Relaxed structures from a DFT study of these cases:
- trimethylindium adsorbed on a full inhibitor layer of butanethiol (bound by BuSH → C4H9S* + ½ H2; 5.9 per nm²) on bare Mo(110)
- the reaction InMe3 → InMe2* + Me* (InMe3 = trimethylindium) at a full inhibitor layer of butanethiol (bound by BuSH → C4H9S* + ½ H2; 5.9 per nm²) on bare Mo(110)
- the reaction [C4H9S]* + InMe3 → Me* + [C4H9S]InMe2 (InMe3 = trimethylindium) at a full inhibitor layer of butanethiol (bound by BuSH → C4H9S* + ½ H2; 5.9 per nm²) on bare Mo(110)
- trimethylindium adsorbed on a full inhibitor layer of butanethiol (bound by BuSH → C4H9S* + ½ H2; 5.9 per nm²), less one molecule per cell, on bare Mo(110)
- the reaction [C4H9S]* + InMe3 → Me* + [C4H9S]InMe2* (InMe3 = trimethylindium) at a full inhibitor layer of butanethiol (bound by BuSH → C4H9S* + ½ H2; 5.9 per nm²), less one molecule per cell, on bare Mo(110)
- the reaction InMe3 → InMe2* + Me* (InMe3 = trimethylindium) at a full inhibitor layer of butanethiol (bound by BuSH → C4H9S* + ½ H2; 5.9 per nm²), less one molecule per cell, on bare Mo(110)

They can include metastable forms and reference structures, such as a clean host or a free molecule. Learned potentials proposed many of the starting structures, and made any amorphous part.

A slab (C35H81InMo88S8), relaxed in r2SCAN+rVV10 with the first 44 atoms held:
213
Lattice="12.9631 0 0 -6.1003 11.8623 0 0 0 30" pbc="T T F"
Mo 6.482 0 6
Mo 9.15 0.539 6
Mo 11.819 1.078 6
Mo 1.525 1.618 6
Mo 4.194 2.157 6
Mo 6.863 2.696 6
Mo 9.532 3.235 6
Mo -0.762 3.774 6
Mo 1.906 4.314 6
Mo 4.575 4.853 6
Mo 7.244 5.392 6
Mo -3.05 5.931 6
Mo -0.381 6.47 6
Mo 2.288 7.01 6
Mo 4.957 7.549 6
Mo 7.625 8.088 6
Mo -2.669 8.627 6
Mo 0 9.166 6
Mo 2.669 9.706 6
Mo 5.338 10.245 6
Mo -4.957 10.784 6
Mo -2.288 11.323 6
Mo 0 0 8.223
Mo 2.669 0.539 8.223
Mo 5.338 1.078 8.223
Mo 8.007 1.618 8.223
Mo 10.676 2.157 8.223
Mo 0.381 2.696 8.223
Mo 3.05 3.235 8.223
Mo 5.719 3.774 8.223
Mo 8.388 4.314 8.223
Mo -1.906 4.853 8.223
Mo 0.763 5.392 8.223
Mo 3.431 5.931 8.223
Mo 6.1 6.47 8.223
Mo 8.769 7.01 8.223
Mo -1.525 7.549 8.223
Mo 1.144 8.088 8.223
Mo 3.813 8.627 8.223
Mo 6.482 9.166 8.223
Mo -3.813 9.706 8.223
Mo -1.144 10.245 8.223
Mo 1.525 10.784 8.223
Mo 4.194 11.323 8.223
Mo 9.15 0.546 10.447
Mo 11.81 1.1 10.426
Mo 6.872 2.711 10.448
Mo 1.89 4.311 10.426
Mo 4.555 4.869 10.408
Mo 9.893 5.917 10.449
Mo -0.384 6.457 10.445
Mo 2.297 7.005 10.422
Mo -2.651 8.605 10.436
Mo 0.016 9.162 10.44
Mo -4.956 10.786 10.433
Mo 6.488 0.018 10.459
Mo 1.541 1.615 10.454
Mo 4.189 2.149 10.471
Mo 9.511 3.233 10.497
Mo -0.79 3.764 10.494
Mo 7.263 5.397 10.457
Mo 4.98 7.568 10.481
Mo 7.626 8.13 10.451
Mo 2.671 9.702 10.462
Mo 5.336 10.253 10.459
Mo -2.294 11.308 10.487
Mo 0.036 0.1 12.549
Mo 5.733 3.789 12.536
Mo 5.341 1.019 12.645
Mo 0.342 2.719 12.621
Mo 3.125 3.222 12.634
Mo 0.845 5.454 12.598
Mo 3.402 5.873 12.567
Mo 6.12 6.488 12.611
Mo 8.749 6.971 12.609
Mo -1.512 7.535 12.588
Mo 1.134 8.076 12.58
Mo 3.854 8.603 12.644
Mo -1.1 10.297 12.584
Mo 4.241 11.272 12.613
Mo 2.643 0.547 12.714
Mo 7.982 1.591 12.679
Mo 10.671 2.082 12.718
Mo -1.893 4.839 12.654
Mo 6.527 9.244 12.668
Mo -3.769 9.642 12.722
Mo 1.547 10.678 12.694
Mo 8.385 4.343 12.813
S 6.951 2.981 14.402
S -0.21 4.331 14.412
S -2.099 9.125 14.448
C 4.804 9.771 14.374
S -5.079 10.81 14.418
S 4.554 6.788 14.504
S 3.49 1.856 14.628
H 1.007 8.167 14.609
C 1.334 9.259 14.584
H 4.926 10.859 14.614
S 9.234 5.828 14.666
H 5.787 9.329 14.669
In 8.67 0.158 15.024
H 4.144 9.356 15.137
S 10.85 1.651 15.171
H 2.238 9.237 15.193
H 0.541 9.716 15.177
H 4.01 4.688 15.563
H 1.313 1.741 15.71
H 2.804 5.946 15.846
H 7.08 6.176 15.758
C 3.872 5.729 15.865
H -0.231 6.87 15.92
H 8.174 7.544 15.885
C 2.294 2.099 16.037
C 8.103 6.463 16.01
H 7.11 9.195 16.029
H -2.654 10.853 15.993
H 2.244 3.182 16.138
H 5.343 3.207 16.113
H 10.843 3.879 16.058
C -1.916 10.052 16.055
H -0.931 10.521 16.05
C 6.432 3.191 16.181
C 0.239 4.796 16.155
H 1.323 4.897 16.161
C 7.577 10.173 16.162
H 9.279 3.155 16.27
C 10.348 2.958 16.363
H 6.792 4.185 16.443
H -1.52 5.921 16.599
C -0.438 6.062 16.63
H -4.394 10.014 16.582
H 5.762 11.252 16.594
H -0.027 3.938 16.778
H 6.448 1.176 16.922
H -2.976 8.464 17.02
C 2.518 11.14 17.029
H 7.981 2.01 17.094
H 3.233 10.313 17.07
C 6.735 11.059 17.051
H 0.346 0.175 17.166
C 6.899 2.145 17.165
H 5.558 5.883 17.183
C 4.476 6.038 17.219
C -2.113 9.106 17.223
H 1.521 10.749 17.238
H 2.665 0.395 17.307
C 2.748 1.486 17.346
H -1.253 8.439 17.266
C 8.544 6.056 17.402
H 1.999 7.133 17.383
H 3.812 1.703 17.505
H 9.637 6.109 17.461
H 4.325 7.099 17.459
H 8.294 5.007 17.592
H 0.84 8.421 17.595
H -1.14 2.25 17.733
H 8.88 0.008 17.792
C 10.762 2.524 17.759
H 10.238 1.602 18.029
C 0.041 6.453 18.041
C 1.176 7.471 18.015
H 4.074 4.111 18.064
C 3.88 5.16 18.313
H 2.791 5.274 18.315
H 8.265 7.975 18.32
H 6.041 9.436 18.277
H -1.006 11.512 18.273
H 0.878 1.812 18.364
C 6.546 10.399 18.417
C 1.941 2.016 18.53
H -1.973 4.521 18.533
H 6.872 6.936 18.459
C 7.965 6.939 18.505
C 6.561 2.537 18.606
H 2.032 3.107 18.565
H 0.359 5.551 18.579
H -0.795 6.856 18.622
C -2.297 9.792 18.575
H -3.219 10.384 18.557
H 5.476 2.51 18.75
H 6.859 3.58 18.768
C 10.542 3.571 18.844
H 7.526 10.164 18.848
H 9.471 3.766 18.956
H 1.576 7.665 19.013
H -0.194 10.123 18.998
C -1.132 10.685 18.976
H 4.752 11.456 19.016
H -2.449 9.019 19.338
C 5.755 11.257 19.395
H 6.985 0.599 19.492
H 12.347 0.356 19.561
C 7.242 1.649 19.639
H 8.33 1.734 19.567
H 5.512 5.338 19.732
C 4.429 5.474 19.697
H 2.237 0.334 19.869
C 2.373 1.418 19.862
C 8.425 6.514 19.893
H 4.218 6.511 19.973
H 9.516 6.52 19.961
H -1.286 11.119 19.966
H 3.43 1.618 20.056
H -0.755 2.998 20.106
H 8.091 5.499 20.127
C 11.128 3.147 20.184
H 5.655 10.761 20.363
H 10.692 2.204 20.525
H 3.988 4.828 20.459
H 1.796 1.831 20.693
H 6.952 1.93 20.654
H 8.035 7.179 20.666
H 10.949 3.897 20.957

A slab (C29H66Mo88S7), relaxed in r2SCAN+rVV10 with the first 44 atoms held:
190
Lattice="12.9631 0 0 -6.1003 11.8623 0 0 0 30" pbc="T T F"
Mo 6.482 0 6
Mo 9.15 0.539 6
Mo 11.819 1.078 6
Mo 1.525 1.618 6
Mo 4.194 2.157 6
Mo 6.863 2.696 6
Mo 9.532 3.235 6
Mo -0.762 3.774 6
Mo 1.906 4.314 6
Mo 4.575 4.853 6
Mo 7.244 5.392 6
Mo -3.05 5.931 6
Mo -0.381 6.47 6
Mo 2.288 7.01 6
Mo 4.957 7.549 6
Mo 7.625 8.088 6
Mo -2.669 8.627 6
Mo 0 9.166 6
Mo 2.669 9.706 6
Mo 5.338 10.245 6
Mo -4.957 10.784 6
Mo -2.288 11.323 6
Mo 0 0 8.223
Mo 2.669 0.539 8.223
Mo 5.338 1.078 8.223
Mo 8.007 1.618 8.223
Mo 10.676 2.157 8.223
Mo 0.381 2.696 8.223
Mo 3.05 3.235 8.223
Mo 5.719 3.774 8.223
Mo 8.388 4.314 8.223
Mo -1.906 4.853 8.223
Mo 0.763 5.392 8.223
Mo 3.431 5.931 8.223
Mo 6.1 6.47 8.223
Mo 8.769 7.01 8.223
Mo -1.525 7.549 8.223
Mo 1.144 8.088 8.223
Mo 3.813 8.627 8.223
Mo 6.482 9.166 8.223
Mo -3.813 9.706 8.223
Mo -1.144 10.245 8.223
Mo 1.525 10.784 8.223
Mo 4.194 11.323 8.223
Mo 6.475 0.012 10.446
Mo 9.17 0.512 10.418
Mo 11.822 1.094 10.44
Mo 1.543 1.597 10.436
Mo 6.864 2.697 10.444
Mo 1.897 4.319 10.444
Mo 4.55 4.879 10.424
Mo 7.267 5.388 10.448
Mo 7.624 8.124 10.435
Mo 2.667 9.708 10.436
Mo 4.194 2.155 10.468
Mo 9.55 3.246 10.506
Mo -0.75 3.775 10.452
Mo 9.894 5.926 10.455
Mo -0.405 6.437 10.475
Mo 2.287 7.016 10.482
Mo 4.965 7.55 10.454
Mo -2.66 8.621 10.452
Mo -0.001 9.152 10.458
Mo 5.328 10.241 10.474
Mo -4.96 10.782 10.455
Mo -2.276 11.304 10.48
Mo 5.693 3.817 12.524
Mo -0.012 0.028 12.649
Mo 2.663 0.55 12.604
Mo 8.052 1.589 12.557
Mo 10.627 2.103 12.602
Mo 0.343 2.661 12.57
Mo 3.094 3.245 12.625
Mo 3.403 5.919 12.618
Mo 6.087 6.517 12.614
Mo 8.742 6.974 12.569
Mo 1.117 8.061 12.581
Mo 6.49 9.169 12.589
Mo -1.088 10.285 12.596
Mo 1.549 10.715 12.609
Mo 4.205 11.334 12.59
Mo 5.362 1.066 12.703
Mo 0.817 5.457 12.664
Mo -1.497 7.572 12.657
Mo 3.77 8.658 12.716
Mo 8.306 4.26 12.804
Mo -1.945 4.879 12.772
Mo -3.786 9.717 12.758
S 6.851 2.687 14.301
S -0.286 4.108 14.359
C 3.167 10.406 14.395
S 9.382 5.671 14.46
S 4.63 7.08 14.514
S -2.05 9.071 14.54
S 7.544 10.341 14.466
S 3.447 1.79 14.563
H 2.117 10.68 14.692
H 3.381 9.47 14.935
H 3.802 11.198 14.853
H 3.476 5.08 15.317
H 0.012 9.88 15.435
H 1.29 1.452 15.592
H 6.821 8.451 15.744
C 3.845 5.981 15.822
C -1.006 9.954 15.821
H -1.308 11.004 15.802
H 8.495 0.947 15.96
C 2.273 1.703 16.001
H 7.947 6.64 16.036
C 7.223 9.42 16.049
C 6.945 2.41 16.129
H 9.077 2.582 16.143
C -0.534 3.963 16.179
C 8.978 6.301 16.154
H 2.991 6.543 16.21
H -1.572 3.644 16.303
H -3.343 7.183 16.253
H 6.138 1.708 16.356
H 2.248 2.725 16.394
H 5.779 5.285 16.405
C 8.312 1.882 16.502
H 0.117 3.147 16.495
H -4.745 9.273 16.481
H 6.721 3.37 16.598
H 0.737 5.642 16.592
H 5.297 10.215 16.572
H -0.974 6.002 16.679
H -3.527 11.561 16.704
C -0.226 5.241 16.929
C 4.859 5.635 16.891
C 6.296 10.126 17.015
H 1.539 10.461 17.021
C 2.712 0.724 17.07
H -0.897 8.259 17.116
H 8.431 4.53 17.244
C -1.141 9.325 17.192
H 6.65 11.147 17.201
H 3.786 0.841 17.265
H 4.212 3.631 17.3
C 9.11 5.38 17.347
H 10.122 4.972 17.414
H 5.13 6.54 17.447
H -2.183 9.391 17.53
H 1.53 8.82 17.656
H 10.16 0.317 17.793
C 4.346 4.567 17.854
C 1.264 9.856 17.889
C 8.472 1.656 18
H 10.61 1.994 18.08
H 5.842 8.345 18.124
H 0.871 0.895 18.181
H 3.353 4.855 18.22
C -0.22 9.977 18.226
H 7.75 0.903 18.335
C 9.887 1.218 18.347
C 6.219 9.353 18.331
H -0.488 11.036 18.333
C 1.949 0.927 18.377
C -0.187 4.987 18.436
H 8.226 2.577 18.541
C 8.783 6.152 18.627
H 7.752 6.518 18.568
H 6.279 4.054 18.689
H 0.668 4.337 18.66
H -1.076 4.42 18.734
H -3.544 7.046 18.672
H 7.233 9.219 18.724
H 1.887 10.182 18.725
H 2.159 1.936 18.753
C 5.284 4.347 19.033
H 0.761 6.867 18.96
H 4.315 10.118 19.037
H -0.994 6.884 19.099
H -4.005 10.744 19.077
H -0.41 9.513 19.201
C -0.104 6.268 19.253
H 9.998 1.006 19.412
C 5.346 10.016 19.386
C -3.787 11.755 19.433
H 5.399 5.261 19.622
H 5.715 11.018 19.621
H 4.921 3.561 19.699
H -2.72 11.795 19.666
H 8.318 4.454 19.899
C 8.971 5.329 19.894
H 10.001 4.974 19.983
H -0.023 6.061 20.322
H 5.329 9.437 20.312
H 1.76 0.048 20.361
H 8.743 5.917 20.785
